Relaxed structures from a DFT study of these cases:
- (cyclopentadienyl)tris(dimethylamido)hafnium adsorbed on a full inhibitor layer of butylphosphonic acid (bound by BuPO3H2 → PC4H10O3* + ½ H2; 5.7 per nm²) on bare Ru(0001)
- the reaction [C4H10O3P]H* + HfCp(NMe2)3 → [C4H10O3P]Hf(C5H5)(NMe2)2* + HNMe2 (HfCp(NMe2)3 = (cyclopentadienyl)tris(dimethylamido)hafnium) at a full inhibitor layer of butylphosphonic acid (bound by BuPO3H2 → PC4H10O3* + ½ H2; 5.7 per nm²) on bare Ru(0001)
- the reaction HfCp(NMe2)3 → Hf(C5H5)(NMe2)2* + NMe2* (HfCp(NMe2)3 = (cyclopentadienyl)tris(dimethylamido)hafnium) at a full inhibitor layer of butylphosphonic acid (bound by BuPO3H2 → PC4H10O3* + ½ H2; 5.7 per nm²) on bare Ru(0001)
- the reaction HfCp(NMe2)3 → C11H22HfN3* + H* (by C-H scission; HfCp(NMe2)3 = (cyclopentadienyl)tris(dimethylamido)hafnium) at a full inhibitor layer of butylphosphonic acid (bound by BuPO3H2 → PC4H10O3* + ½ H2; 5.7 per nm²) on bare Ru(0001)
- (cyclopentadienyl)tris(dimethylamido)hafnium adsorbed on a full inhibitor layer of butylphosphonic acid (bound by BuPO3H2 → PC4H10O3* + ½ H2; 5.7 per nm²), less one molecule per cell, on bare Ru(0001)
- the reaction [C4H9O3P]H* + HfCp(NMe2)3 → [C4H9O3P]Hf(C5H5)(NMe2)2* + HNMe2 (HfCp(NMe2)3 = (cyclopentadienyl)tris(dimethylamido)hafnium) at a full inhibitor layer of butylphosphonic acid (bound by BuPO3H2 → PC4H10O3* + ½ H2; 5.7 per nm²), less one molecule per cell, on bare Ru(0001)
- the reaction HfCp(NMe2)3 → C11H22HfN3* + H* (by C-H scission; HfCp(NMe2)3 = (cyclopentadienyl)tris(dimethylamido)hafnium) at a full inhibitor layer of butylphosphonic acid (bound by BuPO3H2 → PC4H10O3* + ½ H2; 5.7 per nm²), less one molecule per cell, on bare Ru(0001)
- the reaction HfCp(NMe2)3 → Hf(C5H5)(NMe2)2* + NMe2* (HfCp(NMe2)3 = (cyclopentadienyl)tris(dimethylamido)hafnium) at a full inhibitor layer of butylphosphonic acid (bound by BuPO3H2 → PC4H10O3* + ½ H2; 5.7 per nm²), less one molecule per cell, on bare Ru(0001)

They can include metastable forms and reference structures, such as a clean host or a free molecule. Learned potentials proposed many of the starting structures, and made any amorphous part.

A slab (C43H103HfN3O24P8Ru100), relaxed in r2SCAN+rVV10 with the first 50 atoms held:
282
Lattice="13.485 0 0 -6.7425 11.6784 0 0 0 35" pbc="T T F"
Ru 0 1.557 6
Ru 2.697 1.557 6
Ru 5.394 1.557 6
Ru 8.091 1.557 6
Ru 10.788 1.557 6
Ru -1.349 3.893 6
Ru 1.348 3.893 6
Ru 4.045 3.893 6
Ru 6.742 3.893 6
Ru 9.439 3.893 6
Ru -2.697 6.229 6
Ru 0 6.229 6
Ru 2.697 6.229 6
Ru 5.394 6.229 6
Ru 8.091 6.229 6
Ru -4.046 8.564 6
Ru -1.349 8.564 6
Ru 1.348 8.564 6
Ru 4.045 8.564 6
Ru 6.742 8.564 6
Ru -5.394 10.9 6
Ru -2.697 10.9 6
Ru 0 10.9 6
Ru 2.697 10.9 6
Ru 5.394 10.9 6
Ru 1.348 0.779 8.126
Ru 4.045 0.779 8.126
Ru 6.742 0.779 8.126
Ru 9.439 0.779 8.126
Ru 12.136 0.779 8.126
Ru 0 3.114 8.126
Ru 2.697 3.114 8.126
Ru 5.394 3.114 8.126
Ru 8.091 3.114 8.126
Ru 10.788 3.114 8.126
Ru -1.349 5.45 8.126
Ru 1.348 5.45 8.126
Ru 4.045 5.45 8.126
Ru 6.742 5.45 8.126
Ru 9.439 5.45 8.126
Ru -2.697 7.786 8.126
Ru 0 7.786 8.126
Ru 2.697 7.786 8.126
Ru 5.394 7.786 8.126
Ru 8.091 7.786 8.126
Ru -4.046 10.121 8.126
Ru -1.349 10.121 8.126
Ru 1.348 10.121 8.126
Ru 4.045 10.121 8.126
Ru 6.742 10.121 8.126
Ru 5.388 1.553 10.246
Ru 6.741 3.897 10.24
Ru -0.003 6.217 10.247
Ru 8.089 6.242 10.24
Ru -4.052 8.573 10.244
Ru -1.349 8.576 10.244
Ru 4.047 8.571 10.247
Ru 0.012 1.56 10.271
Ru 2.694 1.551 10.265
Ru 8.092 1.555 10.251
Ru 10.779 1.555 10.262
Ru -1.351 3.881 10.276
Ru 1.341 3.89 10.265
Ru 4.043 3.896 10.257
Ru 9.437 3.895 10.253
Ru -2.693 6.228 10.252
Ru 2.701 6.223 10.265
Ru 5.392 6.231 10.256
Ru 1.36 8.565 10.267
Ru 6.747 8.565 10.25
Ru -5.397 10.907 10.278
Ru -2.691 10.901 10.263
Ru 0.017 10.889 10.28
Ru 2.694 10.893 10.283
Ru 5.396 10.894 10.265
Ru 8.09 3.124 12.244
Ru -0.017 7.763 12.244
Ru 4.056 0.783 12.27
Ru 6.733 0.793 12.274
Ru 9.409 0.771 12.315
Ru 12.134 0.791 12.266
Ru -0.001 3.106 12.331
Ru 2.699 3.106 12.289
Ru 5.393 3.12 12.275
Ru 10.743 3.103 12.314
Ru -1.373 5.441 12.296
Ru 1.341 5.464 12.284
Ru 4.073 5.453 12.303
Ru 6.762 5.478 12.294
Ru 9.418 5.482 12.271
Ru -2.719 7.798 12.267
Ru 2.749 7.773 12.292
Ru 5.422 7.792 12.261
Ru 8.072 7.791 12.258
Ru -4.052 10.132 12.313
Ru -1.324 10.141 12.318
Ru 4.058 10.109 12.32
Ru 6.759 10.091 12.329
Ru 1.377 0.775 12.358
Ru 1.376 10.065 12.357
O 12.149 0.739 14.268
O -0.231 7.632 14.266
O 9.15 0.527 14.448
O 6.676 1.105 14.437
O -1.599 5.415 14.421
O 1.298 5.43 14.406
O 4.169 10.194 14.429
O 1.498 0.689 14.515
H 6.15 2.029 14.546
O 0.098 3.15 14.516
O 5.48 3.189 14.455
O 2.632 3.316 14.506
O 10.51 3.255 14.541
O 6.874 5.348 14.462
O 9.392 5.533 14.541
O 3.312 7.69 14.524
O -2.695 8.056 14.461
O -1.142 10.025 14.487
O -4.069 10.122 14.458
O 6.65 10.153 14.477
H 4.142 1.112 14.622
H 3.345 4.006 14.635
H -3.321 8.878 14.557
H 8.435 5.261 14.718
O 1.587 9.501 14.742
O 4.329 5.331 14.78
H 3.637 6.775 14.776
P 5.408 10.996 14.829
P -1.221 8.573 14.895
P 1.232 4.012 14.967
P 5.667 4.61 15.043
P 10.698 4.708 14.993
H 9.268 2.879 15.081
P 8.043 1.143 15.228
H 8.179 7.696 15.155
P -4.351 11.41 15.277
H 1.206 6.598 15.414
C 3.979 0.529 15.549
O 8.329 2.654 15.517
P 2.295 8.445 15.509
H -2.005 11.427 15.54
H 5.606 7.807 15.857
H 10.913 1.349 16.103
O 1.497 7.244 16.135
H 7.115 9.404 16.064
C 8.367 7.894 16.216
H -4.177 8.426 16.308
H 5.108 1.981 16.607
H -0.891 7.166 16.645
C 5.457 11.413 16.597
H 6.548 0.089 16.667
H 13.15 0.269 16.658
C 4.167 1.443 16.749
C 1.562 4.136 16.733
H 2.444 4.786 16.747
H 8.442 6.943 16.74
C -1.245 8.2 16.66
H 4.07 9.38 16.73
O -4.886 11.01 16.684
C 7.6 0.355 16.778
H 3.393 2.208 16.769
C 6.063 4.43 16.798
C -2.631 4.782 16.777
N 7.282 8.697 16.798
H 1.38 11.081 16.772
H 6.497 3.434 16.894
C 6.06 7.89 16.851
H -2.297 8.146 16.946
C 11.059 0.682 16.953
H 1.908 3.144 17.015
H -1.856 4.035 16.964
H 6.908 5.103 16.958
H -2.172 5.751 16.979
C 3.071 9.071 17.006
H 10.142 0.104 17.066
H 6.296 6.896 17.213
H 2.553 10 17.234
H 5.502 10.553 17.277
H 0.531 9.187 17.414
H 0.07 5.533 17.463
H 9.195 3.625 17.571
H 8.95 5.345 17.644
H 5.366 8.333 17.554
H 0.863 1.383 17.667
H 4.485 5.597 17.704
C -0.48 8.952 17.738
C 0.575 4.621 17.784
C 9.711 4.567 17.761
H -0.199 3.867 17.934
H 4.264 3.873 17.856
C 5.02 4.659 17.881
H -0.959 9.91 17.941
H 12.2 2.112 18.032
H -1.785 11.58 17.997
C 4.228 0.711 18.079
C 7.835 1.126 18.073
H 8.86 1.486 18.117
H 7.207 2.021 18.094
H 3.659 7.305 18.128
H -2.935 9.652 18.143
C 11.296 1.524 18.191
C 3.022 8.186 18.248
H 3.271 0.24 18.274
H 10.489 2.251 18.261
H 2.012 7.801 18.361
Hf -5.449 10.139 18.539
H -3.874 7.169 18.614
C 1.087 1.533 18.722
H 2.024 2.097 18.786
H 0.262 7.287 18.843
H 1.867 5.802 19.025
C -0.45 8.098 19.006
H 5.519 2.113 19.099
C 1.297 4.872 19.11
H 7.195 7.355 19.074
H -1.424 7.619 19.125
C -3.398 9.305 19.058
H 0.311 2.165 19.165
C 10.252 4.61 19.192
C 5.707 4.709 19.241
H 6.41 5.541 19.223
H 1.457 11.05 19.21
H -0.202 11.545 19.243
C 7.559 0.253 19.288
C 4.578 1.595 19.257
H 11.036 3.857 19.301
H 2.045 4.089 19.266
C -3.756 7.951 19.348
N 1.203 0.29 19.442
H 3.813 2.353 19.417
H 6.334 3.822 19.367
H -2.74 5.57 19.365
H 12.21 0.044 19.475
C 11.385 0.755 19.494
C 3.394 8.956 19.509
H 4.429 9.305 19.453
H 2.79 9.866 19.525
H 10.466 0.195 19.678
H 5.585 7.501 19.801
C 6.635 7.802 19.893
N 6.796 9.237 19.911
H 8.664 3.432 20.063
H 4.674 1.031 20.187
C 9.173 4.382 20.235
H 8.417 5.169 20.199
H 4.011 5.616 20.231
H -0.405 5.675 20.207
H 11.542 1.424 20.346
C 0.377 4.922 20.321
C -0.128 8.838 20.295
H 0.856 9.3 20.27
C -3.32 9.99 20.314
C 4.768 4.856 20.427
H -3.027 11.017 20.448
H -0.118 3.959 20.474
H -0.867 9.616 20.483
C 7.782 0.923 20.633
H 4.242 3.927 20.648
H 8.812 1.266 20.748
H 2.219 7.602 20.739
C -3.861 7.821 20.731
C 1.374 0.614 20.849
H 7.127 1.788 20.763
H 7.033 7.353 20.816
C 3.143 8.181 20.801
H 2.225 1.299 20.983
H 3.949 7.488 21.033
H -0.154 8.155 21.147
H 0.486 1.132 21.243
H 9.588 4.361 21.244
H 0.935 5.155 21.231
C 6.297 9.735 21.181
H 6.175 10.813 21.173
H 5.311 5.15 21.328
H 9.353 6.922 21.264
C -3.611 9.075 21.322
H 7.57 0.226 21.448
H 5.329 9.293 21.434
H -5.187 11.408 21.451
H 3.045 8.857 21.653
H 6.993 9.469 21.993
H -3.649 9.294 22.38

A slab (C41H96HfN2O24P8Ru100), relaxed in r2SCAN+rVV10 with the first 50 atoms held:
272
Lattice="13.485 0 0 -6.7425 11.6784 0 0 0 35" pbc="T T F"
Ru 0 1.557 6
Ru 2.697 1.557 6
Ru 5.394 1.557 6
Ru 8.091 1.557 6
Ru 10.788 1.557 6
Ru -1.349 3.893 6
Ru 1.348 3.893 6
Ru 4.045 3.893 6
Ru 6.742 3.893 6
Ru 9.439 3.893 6
Ru -2.697 6.229 6
Ru 0 6.229 6
Ru 2.697 6.229 6
Ru 5.394 6.229 6
Ru 8.091 6.229 6
Ru -4.046 8.564 6
Ru -1.349 8.564 6
Ru 1.348 8.564 6
Ru 4.045 8.564 6
Ru 6.742 8.564 6
Ru -5.394 10.9 6
Ru -2.697 10.9 6
Ru 0 10.9 6
Ru 2.697 10.9 6
Ru 5.394 10.9 6
Ru 1.348 0.779 8.126
Ru 4.045 0.779 8.126
Ru 6.742 0.779 8.126
Ru 9.439 0.779 8.126
Ru 12.136 0.779 8.126
Ru 0 3.114 8.126
Ru 2.697 3.114 8.126
Ru 5.394 3.114 8.126
Ru 8.091 3.114 8.126
Ru 10.788 3.114 8.126
Ru -1.349 5.45 8.126
Ru 1.348 5.45 8.126
Ru 4.045 5.45 8.126
Ru 6.742 5.45 8.126
Ru 9.439 5.45 8.126
Ru -2.697 7.786 8.126
Ru 0 7.786 8.126
Ru 2.697 7.786 8.126
Ru 5.394 7.786 8.126
Ru 8.091 7.786 8.126
Ru -4.046 10.121 8.126
Ru -1.349 10.121 8.126
Ru 1.348 10.121 8.126
Ru 4.045 10.121 8.126
Ru 6.742 10.121 8.126
Ru 6.739 3.895 10.244
Ru 8.086 6.241 10.24
Ru -4.048 8.568 10.248
Ru 0.01 1.559 10.257
Ru 2.698 1.551 10.258
Ru 5.39 1.554 10.252
Ru 8.089 1.557 10.252
Ru 10.776 1.558 10.256
Ru -1.353 3.885 10.271
Ru 1.344 3.896 10.264
Ru 4.047 3.895 10.261
Ru 9.435 3.897 10.252
Ru -2.691 6.231 10.254
Ru 0.001 6.217 10.255
Ru 2.698 6.224 10.273
Ru 5.39 6.23 10.259
Ru -1.347 8.574 10.25
Ru 1.36 8.565 10.268
Ru 4.044 8.568 10.252
Ru 6.747 8.565 10.25
Ru -5.395 10.902 10.271
Ru -2.689 10.899 10.264
Ru 0.011 10.894 10.277
Ru 2.698 10.895 10.278
Ru 5.394 10.891 10.26
Ru 8.088 3.123 12.247
Ru 1.378 0.775 12.331
Ru 4.059 0.781 12.269
Ru 6.735 0.791 12.288
Ru 9.41 0.772 12.31
Ru 12.127 0.794 12.251
Ru -0.006 3.102 12.306
Ru 2.701 3.1 12.283
Ru 5.396 3.113 12.292
Ru 10.738 3.109 12.312
Ru -1.374 5.44 12.3
Ru 4.073 5.446 12.307
Ru 1.341 5.458 12.309
Ru 6.759 5.473 12.297
Ru 9.413 5.486 12.266
Ru -2.707 7.796 12.282
Ru 0 7.762 12.254
Ru 2.74 7.782 12.305
Ru 5.423 7.795 12.264
Ru 8.072 7.792 12.26
Ru -4.048 10.122 12.309
Ru -1.319 10.138 12.325
Ru 1.371 10.092 12.324
Ru 4.055 10.106 12.328
Ru 6.757 10.103 12.322
O 12.108 0.757 14.237
O -0.141 7.621 14.286
O 9.155 0.481 14.429
O 0.064 3.097 14.439
O -1.616 5.419 14.426
O 4.192 10.179 14.437
O 6.671 10.226 14.417
O 1.522 0.711 14.475
O 6.692 1.071 14.501
O 5.487 3.174 14.51
O 2.618 3.268 14.497
O 10.459 3.292 14.545
O 6.859 5.326 14.471
O 1.283 5.37 14.484
O 9.362 5.587 14.511
O 3.285 7.646 14.49
O -2.625 8.027 14.508
O -1.088 10.009 14.5
O -4.066 10.098 14.463
H 4.198 1.099 14.604
H 6.194 1.997 14.602
H 3.308 3.983 14.617
H -3.261 8.814 14.619
O 4.304 5.315 14.707
H 8.403 5.318 14.701
H 3.674 6.741 14.7
P 5.417 11.017 14.822
P -1.134 8.557 14.918
P 1.196 3.925 14.956
P 10.652 4.748 14.984
H 9.253 2.847 15.144
P 5.638 4.612 15.054
O 1.619 9.436 15.138
P -4.325 11.421 15.204
P 8.075 1.065 15.27
C 4.001 0.518 15.524
H 7.808 8.692 15.539
H -1.985 11.414 15.542
O 8.354 2.565 15.615
H 1.373 6.48 15.578
H 6.421 7.637 15.73
P 2.443 8.334 15.671
H 11.089 1.507 16.096
C 7.349 7.973 16.215
O 1.711 7.087 16.312
H 8.005 7.093 16.307
H 13.209 0.296 16.632
H 5.063 2.009 16.604
H -0.801 7.122 16.632
O -4.895 11.068 16.634
C 5.497 11.469 16.577
C 4.137 1.441 16.724
H 3.336 2.177 16.728
C 1.409 3.827 16.737
C -1.138 8.161 16.679
H 4.563 8.625 16.727
H 0.016 11.407 16.658
C 7.724 0.214 16.818
C 5.945 4.589 16.842
C -2.74 4.861 16.767
C 11.157 0.807 16.93
H 1.538 2.757 16.933
H 2.384 4.3 16.893
H 1.695 11.073 16.893
H 10.192 0.304 16.997
H 6.569 3.706 17.015
H -1.975 4.124 17.009
H 6.611 5.44 16.988
H -2.294 5.838 16.966
H -2.19 8.112 16.966
C 3.53 8.827 17.024
H 3.451 9.915 17.058
H 5.518 10.604 17.241
H 0.048 5.373 17.425
H 0.667 9.084 17.434
H 9.077 3.691 17.508
H 8.78 5.41 17.483
N 7.086 8.557 17.52
H 4.177 5.536 17.643
C 0.423 4.398 17.743
C 9.55 4.658 17.688
H -0.433 3.731 17.82
H 4.159 3.797 17.771
C -0.344 8.867 17.769
C 4.807 4.666 17.861
H 6.958 1.856 18.009
H -2.649 9.683 18.047
H -0.786 9.835 18.004
H -1.734 11.672 18.035
C 4.192 0.719 18.058
C 7.724 1.077 18.082
H 5.593 7.194 18.066
H 3.283 0.14 18.188
H 8.678 1.605 18.167
C 11.403 1.591 18.209
H -1.042 1.935 18.216
H 10.782 2.485 18.17
H -4.047 7.394 18.247
Hf -5.332 10.066 18.272
C 6.549 7.587 18.424
C 3.226 8.237 18.404
H 7.243 6.741 18.534
H 3.62 7.221 18.472
H 2.153 8.133 18.553
H 0.327 7.127 18.792
H 1.298 1.174 18.922
C -3.205 9.359 18.909
C -0.327 7.977 19.012
C -3.927 8.135 19.025
C 1.081 4.515 19.114
C 10 4.759 19.146
H 1.777 5.36 19.094
C 4.33 1.643 19.243
H 5.222 2.256 19.162
H -1.329 7.562 19.161
H 4.8 9.449 19.244
C 7.49 0.234 19.331
H 3.47 2.309 19.296
H 1.699 3.625 19.282
H 10.814 4.05 19.316
C 5.35 4.747 19.293
H -3.054 5.747 19.33
H 1.47 11.09 19.329
H -0.229 11.428 19.269
H 5.982 5.624 19.387
H 6.382 7.998 19.423
H 10.071 0.504 19.506
C 11.104 0.848 19.495
H 6.028 3.906 19.464
C 3.8 9.102 19.522
H 3.197 10.009 19.596
H 5.006 11.657 19.592
N -6.204 11.088 19.795
C 0.931 0.803 19.888
H 8.454 3.493 19.966
H 8.07 5.206 20.024
C 8.881 4.484 20.133
H -0.562 5.515 20.132
H 4.389 1.11 20.193
H 0.09 1.446 20.176
H 1.099 9.105 20.217
C -3.195 9.975 20.189
H -0.531 3.768 20.35
C 0.1 4.658 20.268
H 3.624 5.642 20.255
C 0.11 8.653 20.303
H 11.246 1.485 20.374
C 4.309 4.807 20.403
C -4.356 8.028 20.363
H -2.726 10.914 20.433
H 3.712 3.901 20.471
H 1.732 0.949 20.63
C 7.582 0.989 20.649
H -0.594 9.436 20.588
H 6.872 1.818 20.686
H 8.58 1.4 20.811
H 8.546 7.219 20.776
H 4.597 7.613 20.885
C 3.847 8.408 20.874
H 6.541 9.537 21.005
H 0.145 7.93 21.123
H 2.886 7.948 21.119
C -3.874 9.14 21.078
C 6.795 10.597 21.063
H 9.234 4.529 21.165
H 0.623 4.783 21.218
H 4.798 4.953 21.369
H 5.901 11.14 21.396
H 7.357 0.325 21.487
H 4.093 9.109 21.675
H -5.921 10.705 21.843
H -4.039 9.332 22.127
